Crystal record: Cs2GeF2Br4 (I4/mmm)

Cs2GeF2Br4 was modelled from Cs2GeF2Cl4 (I4/mmm; itself a constructed crystal) by replacing Cl by Br.

How was it computed?
The geometry is from HSE06 (VASP, 520 eV cutoff) under symmetry constraints. Values from r2SCAN (VASP) and the machine-learned potential PET-MAD-S 1.6 follow a separate relaxation.

Computing times, on virtual CPUs of a shared Intel Xeon server
Method | k-points | One run
HSE06 (VASP) | 2×2×2 | 6.1 min on 2 CPUs
r2SCAN (VASP) | 5×5×5 | 4.5 min on 4 CPUs
rMS-RPBEl (VASP) | 5×5×5 | 7.6 min on 2 CPUs
r2SCAN+rVV10 (VASP) | 5×5×5 | 10 min on 4 CPUs
DD-RSH-CAM (VASP) | 3×3×3 | 2.9 min on 16 CPUs
PET-MAD-S 1.6 | n/a | under 1 s on 1 CPU
One run is the wall time to compute the 9-atom cell from scratch, at fixed geometry with those k-points, plus any analysis of its bands, orbitals and charges, which differs between methods. One run of DD-RSH-CAM (VASP) leaves out the run for its permittivity. Semilocal runs correct the energies, forces and stresses of HSE06 (VASP) for a coarse k-mesh, and a single run's time leaves them out.

A machine-learned potential finds that this structure, once disturbed, distorts and gains at least 7 meV per atom. The formation energy's elemental references include the Br2 molecule. The HSE06 k-mesh is coarse, which can put its gap about 0.05 eV off.

What does the calculation predict?
Property | HSE06 | r2SCAN | PET-MAD-S 1.6
Band gap (eV) | 3.48 | 2.43 | n/a
Formation energy (eV/atom) | −1.785 | −1.908 | −1.903
Volume per atom (Å³) | 33.96 | 32.61 | 32.46
Harmonic-mean electron mass (m_e) | n/a | 0.665 | n/a

In HSE06 the gap is direct; the valence edge is mainly Br p; the conduction edge is mainly Ge s and Br p. The hybrid DD-RSH-CAM in the program VASP disagrees on the band gap, giving 5.48 eV.

What is known of its stability?
At 0 K, PET-MAD-S 1.6 finds a vibration that is very soft or unstable.

Where are the atoms?
data_Cs2GeF2Br4
_symmetry_space_group_name_H-M 'I4/mmm'
_symmetry_Int_Tables_number 139
_cell_length_a 7.607
_cell_length_b 7.607
_cell_length_c 10.564
_cell_angle_alpha 90
_cell_angle_beta 90
_cell_angle_gamma 90
loop_
_atom_site_label
_atom_site_fract_x
_atom_site_fract_y
_atom_site_fract_z
F1 0 0 0.1701
Br1 0.2308 0.2308 0
Ge1 0 0 0
Cs1 0 0.5 0.25

Cs has 8 Br at 3.77 Å; Ge has 4 Br at 2.48 and 2 F at 1.80 Å.